Relaxed point defects in GeSi2 (Cmcm)

Each is one defect in a periodic cell, named by the atoms that it adds and removes. Nearby atoms may have rearranged, and its site needn't be the most stable one. Unless it was free, the lattice is the bulk crystal's, which may come from another functional.

One interstitial Ge atom (Ge25Si48, charge -4), loosely relaxed in r2SCAN:
73
Lattice="11.6455 0 0 0 0 12.8389 5.8227 -10.0825 6.4194" pbc="T T T"
Ge 5.856 -1.2 2.842
Si 2.009 -1.139 2.787
Si 9.669 -1.133 2.785
Si 13.699 -5.634 3.643
Ge 5.857 -5.536 3.556
Si 3.865 -2.317 3.602
Si 7.834 -2.303 3.649
Ge 11.658 -2.222 3.583
Ge 5.628 -4.455 5.742
Si 4.016 -2.376 5.939
Si 7.846 -9.091 5.978
Si 15.488 -9.065 6.014
Si 9.502 -5.697 5.968
Si 13.622 -5.614 6.005
Si 7.895 -2.225 6.011
Ge 11.647 -8.943 6.064
Ge 11.656 -2.183 6.053
Ge 5.867 -7.984 6.747
Ge 11.513 -4.579 6.706
Si 9.638 -7.87 6.821
Si 13.644 -7.821 6.818
Si 7.771 -4.417 6.804
Ge 5.886 -1.158 6.775
Si 2.046 -1.149 6.808
Si 9.713 -1.048 6.844
Ge 4.315 -5.99 7.037
Si 2.689 -3.719 7.266
Ge 5.875 -8.014 9.212
Si 9.674 -7.854 9.201
Si 13.67 -7.842 9.18
Si 3.831 -4.55 9.171
Ge 11.646 -4.556 9.185
Si 7.79 -4.507 9.17
Si 2.017 -1.168 9.168
Ge 5.837 -1.198 9.248
Si 9.679 -1.118 9.207
Ge 11.685 -8.935 9.993
Ge 5.825 -5.655 9.973
Si 9.663 -5.651 10.016
Si 13.612 -5.666 10.042
Si 3.866 -2.332 10.04
Si 7.82 -2.315 10.023
Ge 11.666 -2.233 9.977
Si 7.844 -9.039 10.078
Si 15.516 -9.022 10.05
Si 7.797 -9.015 12.437
Si 15.52 -8.96 12.426
Si 9.662 -5.655 12.391
Si 13.609 -5.651 12.405
Si 3.845 -2.309 12.4
Si 7.794 -2.322 12.389
Ge 11.667 -8.907 12.463
Ge 5.83 -5.586 12.452
Ge 11.639 -2.227 12.46
Ge 5.853 -7.884 13.242
Si 9.663 -7.845 13.245
Ge 11.635 -4.559 13.222
Si 3.838 -4.493 13.202
Si 7.813 -4.499 13.235
Ge 5.819 -1.212 13.204
Si 9.635 -1.16 13.247
Si 13.65 -7.824 13.277
Si 1.999 -1.169 13.258
Si 9.666 -7.869 15.614
Si 3.874 -4.485 15.553
Si 7.841 -4.478 15.585
Ge 5.853 -7.916 15.728
Si 13.661 -7.834 15.656
Ge 11.665 -4.582 15.709
Ge 11.658 -8.945 16.428
Si 7.838 -9.071 16.461
Si 15.502 -9.025 16.492
Si 9.645 -5.689 16.459

One interstitial Ge atom (Ge25Si48, charge +1, atomic moments summing to 0.4 μB), relaxed in r2SCAN:
73
Lattice="11.6455 0 0 0 0 12.8389 5.8227 -10.0825 6.4194" pbc="T T T"
Ge 5.829 -1.169 2.832
Si 1.982 -1.116 2.781
Si 9.664 -1.113 2.784
Si 9.671 -5.622 3.63
Si 13.631 -5.631 3.623
Ge 5.827 -5.55 3.562
Si 3.849 -2.261 3.603
Si 7.805 -2.261 3.631
Ge 11.646 -2.198 3.584
Si 7.875 -9.033 5.959
Si 15.481 -9.01 5.992
Ge 11.59 -8.949 5.997
Si 9.676 -5.627 5.994
Si 13.617 -5.62 6.002
Ge 5.858 -5.527 6.023
Si 7.806 -2.256 5.997
Si 3.836 -2.198 5.956
Ge 11.644 -2.191 6.04
Ge 5.899 -7.933 6.743
Si 13.56 -7.869 6.828
Si 9.663 -7.817 6.838
Ge 11.642 -4.519 6.797
Si 3.854 -4.387 6.821
Si 7.832 -4.446 6.84
Ge 5.823 -1.174 6.796
Si 1.973 -1.094 6.84
Si 9.665 -1.097 6.834
Ge 3.92 -6.712 8.038
Si 13.555 -7.87 9.216
Si 9.657 -7.814 9.203
Ge 11.639 -4.515 9.25
Si 3.85 -4.374 9.228
Si 7.833 -4.443 9.202
Ge 5.822 -1.172 9.248
Si 1.968 -1.09 9.203
Si 9.658 -1.087 9.205
Ge 5.897 -7.936 9.308
Si 15.472 -9.009 10.049
Ge 11.577 -8.948 10.05
Si 13.614 -5.619 10.04
Ge 5.857 -5.524 10.025
Si 7.803 -2.254 10.048
Ge 11.638 -2.184 10.001
Si 7.879 -9.032 10.082
Si 9.672 -5.626 10.053
Si 3.833 -2.192 10.096
Si 7.809 -8.983 12.441
Si 15.488 -8.982 12.422
Si 9.67 -5.623 12.418
Si 13.633 -5.635 12.421
Si 7.803 -2.263 12.414
Ge 11.629 -8.924 12.491
Ge 5.825 -5.552 12.489
Si 3.85 -2.267 12.456
Ge 11.649 -2.205 12.456
Ge 5.823 -7.886 13.21
Ge 11.653 -4.536 13.209
Ge 5.831 -1.17 13.221
Si 9.66 -7.81 13.264
Si 13.621 -7.827 13.253
Si 3.839 -4.466 13.26
Si 7.816 -4.454 13.26
Si 1.983 -1.121 13.262
Si 9.668 -1.119 13.258
Si 9.661 -7.808 15.618
Si 13.619 -7.822 15.625
Si 3.841 -4.462 15.63
Si 7.819 -4.452 15.629
Ge 5.824 -7.882 15.67
Ge 11.651 -4.529 15.673
Si 7.805 -8.981 16.434
Ge 11.633 -8.922 16.387
Si 15.486 -8.974 16.452

One interstitial Ge atom (Ge25Si48, charge -1, atomic moments summing to 0.4 μB), relaxed in r2SCAN:
73
Lattice="11.6455 0 0 0 0 12.8389 5.8227 -10.0825 6.4194" pbc="T T T"
Si 9.656 -1.083 2.731
Ge 5.8 -1.153 2.819
Si 1.956 -1.081 2.761
Ge 5.821 -5.527 3.543
Si 9.647 -5.614 3.619
Si 13.62 -5.616 3.617
Si 3.816 -2.249 3.612
Si 7.797 -2.226 3.604
Ge 11.628 -2.185 3.551
Si 15.402 -9.07 5.954
Si 7.879 -9.027 5.968
Ge 11.683 -8.927 6.049
Si 9.644 -5.604 5.98
Si 13.633 -5.629 5.987
Ge 5.828 -5.391 5.973
Si 3.827 -2.253 5.985
Si 7.826 -2.159 5.962
Ge 11.651 -2.187 6.019
Si 9.703 -7.819 6.81
Si 13.654 -7.816 6.836
Ge 11.642 -4.526 6.762
Si 3.822 -4.439 6.823
Si 7.828 -4.322 6.776
Si 1.98 -1.096 6.849
Ge 5.812 -1.149 6.774
Si 9.685 -1.078 6.832
Ge 5.706 -9.277 7.295
Ge 7.049 -7.001 7.273
Si 7.783 -4.437 9.15
Si 9.618 -7.805 9.176
Si 13.606 -7.807 9.205
Ge 11.618 -4.515 9.226
Si 3.811 -4.442 9.19
Ge 5.806 -1.154 9.231
Si 1.962 -1.075 9.217
Si 9.651 -1.1 9.198
Ge 5.798 -7.889 9.38
Ge 11.61 -8.893 9.979
Si 9.631 -5.611 10.012
Si 13.598 -5.607 10.031
Ge 5.799 -5.503 10.004
Si 3.826 -2.254 10.027
Si 7.78 -2.263 10.025
Ge 11.631 -2.192 9.989
Si 7.803 -8.995 10.091
Si 15.418 -9.007 10.076
Si 7.814 -8.995 12.446
Si 15.462 -8.981 12.428
Ge 11.64 -8.905 12.446
Si 9.634 -5.64 12.392
Si 13.613 -5.625 12.406
Si 3.843 -2.306 12.391
Si 7.726 -2.343 12.387
Ge 11.611 -2.228 12.447
Ge 5.805 -5.583 12.475
Ge 5.811 -7.905 13.201
Ge 11.62 -4.557 13.192
Si 3.835 -4.482 13.248
Si 7.776 -4.494 13.247
Ge 5.803 -1.183 13.196
Si 9.559 -1.186 13.197
Si 1.981 -1.145 13.235
Si 9.667 -7.821 13.266
Si 13.616 -7.808 13.259
Si 9.663 -7.809 15.642
Si 13.611 -7.805 15.619
Si 3.826 -4.444 15.612
Si 7.804 -4.43 15.611
Ge 5.791 -7.869 15.668
Ge 11.631 -4.528 15.659
Si 15.466 -8.988 16.445
Ge 11.645 -8.914 16.426
Si 7.771 -8.952 16.452

One interstitial Ge atom (Ge25Si48, charge -3, atomic moments summing to 0.4 μB), loosely relaxed in r2SCAN:
73
Lattice="11.6455 0 0 0 0 12.8389 5.8227 -10.0825 6.4194" pbc="T T T"
Ge 5.853 -1.197 2.842
Si 2.005 -1.138 2.784
Si 9.668 -1.135 2.785
Si 9.651 -5.678 3.616
Si 13.679 -5.632 3.63
Ge 5.85 -5.539 3.553
Si 3.861 -2.316 3.593
Si 7.829 -2.307 3.644
Ge 11.656 -2.223 3.58
Ge 5.617 -4.466 5.741
Si 4.017 -2.378 5.928
Si 7.848 -9.087 5.978
Si 15.505 -9.078 6.014
Si 9.527 -5.687 5.975
Si 13.603 -5.629 6
Si 7.897 -2.237 6.012
Ge 11.658 -8.947 6.058
Ge 11.667 -2.188 6.05
Ge 5.872 -7.975 6.74
Ge 11.525 -4.567 6.733
Si 9.649 -7.871 6.821
Si 13.663 -7.838 6.824
Si 7.768 -4.425 6.811
Ge 5.884 -1.161 6.773
Si 2.059 -1.144 6.807
Si 9.717 -1.05 6.838
Ge 4.313 -5.989 7.074
Si 2.69 -3.738 7.273
Ge 5.873 -8.008 9.209
Si 9.67 -7.855 9.199
Si 13.666 -7.847 9.184
Ge 11.648 -4.558 9.203
Si 3.825 -4.546 9.198
Si 7.794 -4.501 9.174
Si 2.01 -1.157 9.166
Ge 5.836 -1.193 9.243
Si 9.679 -1.116 9.203
Si 15.517 -9.019 10.047
Ge 11.676 -8.932 9.993
Ge 5.838 -5.653 9.979
Si 9.663 -5.655 10.016
Si 13.607 -5.675 10.049
Si 3.861 -2.312 10.04
Si 7.816 -2.305 10.022
Ge 11.665 -2.229 9.979
Si 7.839 -9.036 10.074
Si 7.796 -9.008 12.434
Si 15.519 -8.962 12.423
Si 9.662 -5.66 12.389
Si 13.609 -5.656 12.411
Si 3.85 -2.303 12.405
Si 7.794 -2.315 12.391
Ge 11.664 -8.911 12.461
Ge 5.828 -5.589 12.454
Ge 11.644 -2.23 12.457
Ge 5.848 -7.887 13.24
Si 9.665 -7.847 13.243
Ge 11.634 -4.561 13.214
Si 3.838 -4.493 13.2
Si 7.811 -4.496 13.227
Ge 5.824 -1.209 13.209
Si 9.641 -1.168 13.249
Si 13.647 -7.83 13.275
Si 2 -1.168 13.254
Si 9.67 -7.867 15.614
Si 3.87 -4.485 15.551
Si 7.831 -4.479 15.581
Ge 5.85 -7.913 15.723
Si 13.654 -7.841 15.653
Ge 11.658 -4.573 15.692
Ge 11.657 -8.947 16.429
Si 7.834 -9.061 16.458
Si 15.504 -9.026 16.49

One interstitial Si atom (Ge24Si49, charge -2), loosely relaxed in r2SCAN:
73
Lattice="11.6455 0 0 0 0 12.8389 5.8227 -10.0825 6.4194" pbc="T T T"
Si 2.016 -1.116 2.746
Ge 5.861 -1.197 2.826
Si 9.702 -1.113 2.758
Si 13.684 -5.654 3.634
Ge 5.86 -5.554 3.562
Si 9.702 -5.648 3.627
Si 3.863 -2.272 3.62
Si 7.859 -2.281 3.622
Ge 11.684 -2.212 3.562
Si 7.868 -9.056 5.982
Si 15.458 -9.081 5.988
Si 9.682 -5.636 5.988
Si 13.67 -5.635 5.995
Ge 5.857 -5.359 5.991
Si 3.821 -2.186 5.977
Si 7.838 -2.249 5.985
Ge 11.661 -2.201 6.038
Ge 11.613 -8.939 6.057
Si 9.651 -7.823 6.835
Si 13.611 -7.85 6.834
Ge 11.673 -4.543 6.784
Si 7.863 -4.429 6.834
Si 3.824 -4.343 6.802
Ge 5.843 -1.176 6.782
Si 1.977 -1.076 6.85
Si 9.685 -1.114 6.858
Si 5.925 -9.266 7.187
Ge 4.662 -7.026 7.228
Si 9.695 -7.837 9.204
Si 13.669 -7.833 9.186
Si 3.86 -4.469 9.161
Si 7.834 -4.482 9.198
Ge 11.669 -4.544 9.249
Ge 5.852 -1.191 9.243
Si 2.011 -1.118 9.218
Si 9.691 -1.121 9.229
Ge 5.835 -7.977 9.331
Ge 11.686 -8.937 9.987
Ge 5.843 -5.568 9.989
Si 9.69 -5.649 10.047
Si 13.664 -5.644 10.028
Si 3.88 -2.295 10.036
Si 7.828 -2.303 10.049
Ge 11.675 -2.216 10.005
Si 7.874 -9.031 10.064
Si 15.474 -9.036 10.094
Si 7.822 -8.986 12.425
Si 15.487 -9.016 12.449
Si 13.659 -5.662 12.406
Si 9.686 -5.647 12.413
Si 3.911 -2.358 12.395
Si 7.786 -2.349 12.402
Ge 11.662 -8.925 12.456
Ge 5.836 -5.604 12.467
Ge 11.682 -2.218 12.469
Ge 5.834 -7.915 13.208
Ge 11.682 -4.562 13.201
Si 2.085 -1.183 13.227
Ge 5.841 -1.207 13.196
Si 9.643 -1.178 13.233
Si 9.684 -7.836 13.265
Si 13.64 -7.846 13.281
Si 3.875 -4.519 13.26
Si 7.809 -4.521 13.254
Si 9.7 -7.836 15.634
Si 3.869 -4.468 15.622
Si 7.854 -4.473 15.62
Ge 5.868 -7.899 15.681
Si 13.664 -7.85 15.658
Ge 11.694 -4.562 15.67
Ge 11.669 -8.947 16.436
Si 7.841 -9.009 16.47
Si 15.549 -9.006 16.473

One interstitial Si atom (Ge24Si49, charge -1, atomic moments summing to 0.4 μB), loosely relaxed in r2SCAN:
73
Lattice="11.6455 0 0 0 0 12.8389 5.8227 -10.0825 6.4194" pbc="T T T"
Si 2.006 -1.118 2.74
Ge 5.861 -1.191 2.824
Si 9.699 -1.113 2.77
Ge 5.848 -5.56 3.559
Si 9.699 -5.641 3.628
Si 13.666 -5.648 3.631
Si 3.863 -2.263 3.611
Si 7.848 -2.286 3.623
Ge 11.677 -2.211 3.562
Si 7.866 -9.062 5.979
Si 15.462 -9.079 5.982
Ge 11.625 -8.938 6.05
Si 9.682 -5.64 5.993
Si 13.659 -5.623 5.998
Ge 5.84 -5.405 5.99
Si 7.831 -2.269 5.991
Si 3.825 -2.182 5.972
Ge 11.658 -2.204 6.034
Si 9.654 -7.831 6.836
Si 13.622 -7.839 6.828
Si 7.845 -4.453 6.837
Ge 11.665 -4.539 6.784
Si 3.828 -4.34 6.795
Ge 5.845 -1.176 6.78
Si 1.975 -1.084 6.847
Si 9.68 -1.122 6.854
Si 5.921 -9.274 7.209
Ge 4.645 -7.039 7.284
Si 9.698 -7.832 9.203
Si 13.671 -7.833 9.184
Si 3.864 -4.465 9.16
Si 7.833 -4.478 9.201
Ge 11.672 -4.542 9.247
Ge 5.854 -1.186 9.238
Si 2.009 -1.12 9.215
Si 9.691 -1.117 9.225
Ge 5.846 -7.973 9.352
Ge 11.685 -8.932 9.986
Ge 5.844 -5.557 9.998
Si 9.692 -5.642 10.045
Si 13.663 -5.641 10.023
Si 3.884 -2.288 10.032
Si 7.828 -2.293 10.049
Ge 11.672 -2.217 10.003
Si 7.881 -9.033 10.064
Si 15.479 -9.03 10.097
Si 7.824 -8.989 12.431
Si 13.665 -5.663 12.405
Si 9.688 -5.648 12.414
Si 3.927 -2.352 12.394
Si 7.808 -2.335 12.409
Si 15.489 -9.018 12.452
Ge 11.663 -8.929 12.452
Ge 5.84 -5.6 12.471
Ge 11.693 -2.236 12.465
Ge 5.836 -7.915 13.204
Ge 11.685 -4.572 13.201
Si 2.089 -1.189 13.218
Ge 5.857 -1.199 13.2
Si 9.674 -1.176 13.246
Si 9.687 -7.836 13.263
Si 13.638 -7.846 13.274
Si 3.877 -4.514 13.258
Si 7.816 -4.513 13.254
Si 9.697 -7.832 15.633
Si 13.654 -7.846 15.65
Si 3.862 -4.466 15.623
Si 7.843 -4.477 15.62
Ge 5.87 -7.898 15.671
Ge 11.686 -4.555 15.665
Ge 11.665 -8.944 16.432
Si 7.835 -9.008 16.465
Si 15.544 -8.995 16.461

One interstitial Ge atom (Ge49Si96, charge +2), relaxed in r2SCAN:
145
Lattice="0 -13.4434 6.4194 11.6455 6.7217 6.4194 -11.6455 6.7217 6.4194" pbc="T T T"
Ge 0.002 -4.532 2.836
Si -1.95 -1.095 2.79
Si 1.989 -1.099 2.794
Ge 0.005 2.187 2.828
Si -3.813 2.278 2.786
Si 3.843 2.253 2.79
Ge 0.018 -2.202 3.589
Si -1.971 1.096 3.635
Si 1.982 1.097 3.627
Ge 0.004 -8.912 6.045
Si -1.978 -5.623 6.003
Si 1.981 -5.621 6
Si -3.834 -2.266 6.027
Si 3.843 -2.264 6
Ge 0.002 -2.197 6.047
Si -1.988 1.088 6.001
Si 1.978 1.089 5.994
Ge 5.829 1.16 6.037
Si 3.833 4.424 5.984
Si 7.897 4.411 5.97
Si -7.801 4.47 6.021
Si -3.853 4.461 6
Ge -0.079 4.481 6.009
Ge -5.826 1.165 6.081
Ge 5.9 5.501 6.74
Ge 0.005 -11.244 6.792
Si -1.976 -7.817 6.835
Si 1.985 -7.816 6.833
Si -3.835 -4.463 6.848
Ge 0.003 -4.53 6.796
Si 3.844 -4.46 6.832
Ge -5.822 -1.172 6.804
Ge 5.823 -1.168 6.79
Si -1.973 -1.101 6.848
Si 1.983 -1.102 6.835
Ge -0.003 2.168 6.8
Si 3.844 2.237 6.841
Si 7.81 2.239 6.844
Si -7.808 2.27 6.845
Si -3.834 2.27 6.842
Si -9.662 5.632 6.846
Ge -5.821 5.565 6.802
Si -2.003 5.63 6.844
Si 1.905 5.583 6.806
Si 9.694 5.631 6.843
Ge 3.915 6.747 8.027
Ge 5.824 -7.898 9.249
Si -1.982 -7.814 9.203
Si 1.98 -7.82 9.205
Si -7.802 -4.46 9.213
Si -3.837 -4.456 9.214
Si 3.839 -4.455 9.203
Si 7.811 -4.455 9.211
Ge 5.829 -1.165 9.245
Si -9.662 -1.097 9.217
Si -1.98 -1.103 9.215
Si 1.977 -1.098 9.202
Si 9.667 -1.104 9.215
Si 3.843 2.238 9.205
Si 7.813 2.237 9.21
Si -7.803 2.261 9.216
Si -3.842 2.263 9.213
Si -2.004 5.627 9.209
Si 1.905 5.583 9.245
Si -3.845 8.978 9.204
Si 3.836 9.069 9.247
Ge -5.804 -7.869 9.252
Ge -0.005 -4.524 9.257
Ge -5.824 -1.168 9.265
Ge -0.007 2.168 9.254
Ge 5.903 5.502 9.31
Ge -5.828 5.552 9.258
Ge -0.027 8.931 9.25
Si 3.839 -8.987 10.03
Ge -0.004 -8.921 9.976
Si -1.981 -5.623 10.049
Si 1.982 -5.624 10.035
Ge 5.818 -5.56 9.97
Ge -5.818 -5.541 10.01
Si -7.804 -2.265 10.05
Si 3.844 -2.253 10.026
Si 7.803 -2.26 10.047
Ge 0.002 -2.192 10.002
Si -9.664 1.099 10.049
Ge -5.821 1.167 10.003
Ge 5.828 1.161 10.011
Ge -0.08 4.481 10.043
Ge -5.822 7.885 10.001
Ge 5.859 7.918 10.034
Si -3.836 -8.974 10.054
Si -3.841 -2.261 10.051
Si -1.992 1.09 10.053
Si 1.977 1.092 10.054
Si 9.675 1.088 10.054
Si 3.835 4.426 10.065
Si 7.898 4.411 10.083
Si -7.803 4.457 10.051
Si -3.853 4.457 10.053
Si -1.992 7.818 10.053
Si 1.948 7.84 10.059
Si -9.662 -5.62 12.424
Si -1.992 -5.625 12.414
Si 1.948 -5.605 12.412
Si 9.675 -5.624 12.412
Ge 5.858 -5.528 12.436
Si -7.805 -2.267 12.421
Si -3.84 -2.261 12.42
Si 7.81 -2.254 12.413
Si 3.845 -2.176 12.388
Si -1.984 1.1 12.421
Si 1.978 1.11 12.42
Si -3.842 4.458 12.421
Si 3.84 4.459 12.439
Si -1.974 7.807 12.419
Si 1.982 7.818 12.436
Ge -5.822 -5.549 12.467
Ge -0.001 -2.181 12.456
Ge -5.82 1.166 12.464
Ge 5.829 1.178 12.465
Ge -0.004 4.521 12.497
Ge 0.018 11.247 12.463
Ge -0.027 -4.51 13.218
Si 3.836 -4.375 13.224
Ge -5.824 -1.168 13.206
Ge 5.841 -1.151 13.217
Ge -0.006 2.187 13.224
Ge -0.005 8.917 13.214
Si -7.802 -4.459 13.26
Si -3.844 -4.455 13.257
Si 7.832 -4.444 13.263
Si -1.983 -1.094 13.254
Si 1.968 -1.08 13.262
Si -3.843 2.264 13.258
Si 3.843 2.257 13.262
Si -1.987 5.619 13.268
Si 1.98 5.623 13.266
Si -1.976 -1.092 15.62
Si 1.967 -1.079 15.628
Ge -0.002 2.198 15.679
Si -3.831 -2.266 16.446
Ge -0.001 -2.184 16.428
Ge 0.004 4.529 16.426
Si 3.846 -2.176 16.498
Si -1.98 1.099 16.466
Si 1.979 1.112 16.475

One interstitial Si atom (Ge48Si97, charge +2), relaxed in r2SCAN:
145
Lattice="0 -13.4434 6.4194 11.6455 6.7217 6.4194 -11.6455 6.7217 6.4194" pbc="T T T"
Ge 0.002 -4.532 2.835
Si -1.957 -1.095 2.79
Si 1.987 -1.099 2.793
Ge 0.004 2.188 2.829
Si -3.812 2.279 2.785
Si 3.843 2.253 2.792
Ge 0.014 -2.201 3.588
Si -1.972 1.096 3.634
Si 1.981 1.097 3.627
Ge 0.004 -8.911 6.044
Si -1.979 -5.622 6.003
Si 1.98 -5.621 6
Si -3.838 -2.264 6.019
Si 3.842 -2.264 5.999
Ge 0.001 -2.198 6.047
Si -1.988 1.089 6.001
Si 1.977 1.089 5.995
Ge 5.829 1.16 6.038
Si 3.835 4.427 5.988
Si 7.875 4.424 5.98
Si -7.803 4.467 6.016
Si -3.853 4.461 6
Ge -0.071 4.489 6.017
Ge -5.826 1.165 6.078
Ge 0.005 -11.243 6.792
Si -1.976 -7.817 6.835
Si 1.984 -7.816 6.833
Si -3.836 -4.461 6.844
Ge 0.002 -4.53 6.798
Si 3.843 -4.461 6.831
Ge -5.823 -1.171 6.804
Ge 5.821 -1.168 6.791
Si -1.975 -1.102 6.845
Si 1.982 -1.102 6.836
Ge -0.002 2.171 6.8
Si 3.843 2.237 6.842
Si 7.807 2.245 6.844
Si -7.807 2.269 6.845
Si -3.834 2.269 6.841
Ge 5.869 5.522 6.756
Si -9.663 5.632 6.844
Ge -5.824 5.564 6.799
Si -2.003 5.63 6.844
Si 1.928 5.591 6.813
Si 9.687 5.63 6.844
Si 3.863 6.774 8.032
Ge 5.823 -7.897 9.249
Si -1.981 -7.815 9.204
Si 1.98 -7.822 9.205
Si -7.803 -4.46 9.212
Si -3.837 -4.455 9.211
Si 3.839 -4.456 9.203
Si 7.811 -4.455 9.212
Ge 5.827 -1.167 9.248
Si -9.662 -1.097 9.218
Si -1.981 -1.103 9.212
Si 1.978 -1.099 9.204
Si 9.665 -1.102 9.215
Si 3.842 2.237 9.204
Si 7.809 2.244 9.21
Si -7.803 2.261 9.216
Si -3.842 2.263 9.212
Si -2.006 5.628 9.209
Si 1.927 5.591 9.236
Si -3.845 8.981 9.206
Si 3.843 9.043 9.24
Ge -5.805 -7.871 9.252
Ge -0.005 -4.525 9.261
Ge -5.826 -1.168 9.265
Ge -0.006 2.171 9.254
Ge 5.871 5.523 9.292
Ge -5.83 5.551 9.256
Ge -0.028 8.932 9.25
Si 3.838 -8.986 10.032
Ge -0.003 -8.92 9.981
Si -1.983 -5.623 10.049
Si 1.984 -5.626 10.036
Ge 5.818 -5.56 9.972
Ge -5.818 -5.541 10.009
Si -3.843 -2.261 10.05
Si 3.843 -2.257 10.032
Si 7.803 -2.26 10.047
Ge 0.001 -2.191 10.003
Si -9.665 1.1 10.049
Ge -5.821 1.167 10.003
Ge 5.827 1.16 10.009
Si -7.805 4.457 10.05
Ge -0.074 4.489 10.037
Ge -5.821 7.884 10.001
Ge 5.859 7.914 10.029
Si -3.837 -8.974 10.054
Si -7.805 -2.266 10.05
Si -1.992 1.09 10.052
Si 1.977 1.092 10.054
Si 9.673 1.092 10.053
Si 3.836 4.429 10.059
Si 7.876 4.424 10.074
Si -3.855 4.457 10.052
Si -1.993 7.818 10.054
Si 1.951 7.837 10.053
Si -9.662 -5.619 12.424
Si -1.993 -5.625 12.414
Si 1.951 -5.608 12.417
Si 9.676 -5.625 12.413
Ge 5.857 -5.532 12.439
Si -7.805 -2.267 12.422
Si -3.842 -2.26 12.419
Si 7.81 -2.254 12.413
Si 3.844 -2.19 12.397
Si -1.985 1.099 12.421
Si 1.977 1.109 12.42
Si -3.843 4.459 12.421
Si 3.84 4.459 12.436
Si -1.977 7.811 12.419
Si 1.984 7.816 12.434
Ge -5.822 -5.549 12.467
Ge -0.002 -2.18 12.457
Ge -5.82 1.166 12.464
Ge 5.827 1.176 12.463
Ge -0.004 4.523 12.493
Ge 0.014 11.248 12.463
Ge -0.027 -4.51 13.218
Si 3.842 -4.404 13.231
Ge -5.825 -1.168 13.206
Ge 5.839 -1.154 13.217
Ge -0.007 2.188 13.221
Ge -0.005 8.918 13.211
Si -7.802 -4.459 13.261
Si -3.844 -4.453 13.258
Si 7.832 -4.444 13.262
Si -1.985 -1.095 13.255
Si 1.969 -1.082 13.262
Si -3.843 2.264 13.259
Si 3.843 2.256 13.26
Si -1.987 5.622 13.267
Si 1.98 5.622 13.266
Si -1.979 -1.094 15.623
Si 1.967 -1.08 15.628
Ge -0.003 2.199 15.677
Ge -0.002 -2.183 16.429
Ge 0.002 4.53 16.425
Si -3.836 -2.264 16.453
Si 3.843 -2.188 16.49
Si -1.98 1.099 16.467
Si 1.979 1.112 16.475
